Relaxed crystal structures

YFeH3 (Pm-3m), relaxed in PBE:
{"group": "Pm-3m", "cell": {"a": 3.537}, "sites": [["Y", "1a", 0, 0, 0], ["Fe", "1b", 0.5, 0.5, 0.5], ["H", "3c", 0, 0.5, 0.5]]}

YCoH3 (Cmcm), relaxed in PBE:
{"group": "Cmcm", "cell": {"a": 3.679, "b": 11.084, "c": 4.54}, "sites": [["Y", "4c", 0, 0.1298, 0.25], ["Co", "4c", 0, 0.4196, 0.25], ["H", "4c", 0, 0.9227, 0.25], ["H", "8f", 0, 0.3181, 0.4924]]}

ZrMnH3 (Cmcm), relaxed in PBE:
{"group": "Cmcm", "cell": {"a": 3.474, "b": 10.62, "c": 4.433}, "sites": [["Zr", "4c", 0, 0.129, 0.25], ["Mn", "4c", 0, 0.4218, 0.25], ["H", "4c", 0, 0.9231, 0.25], ["H", "8f", 0, 0.3091, 0.5002]]}

LuFeH3 (Cmcm), relaxed in PBE:
{"group": "Cmcm", "cell": {"a": 3.53, "b": 11.019, "c": 4.484}, "sites": [["Lu", "4c", 0, 0.1321, 0.25], ["Fe", "4c", 0, 0.424, 0.25], ["H", "4c", 0, 0.9267, 0.25], ["H", "8f", 0, 0.3155, 0.4875]]}
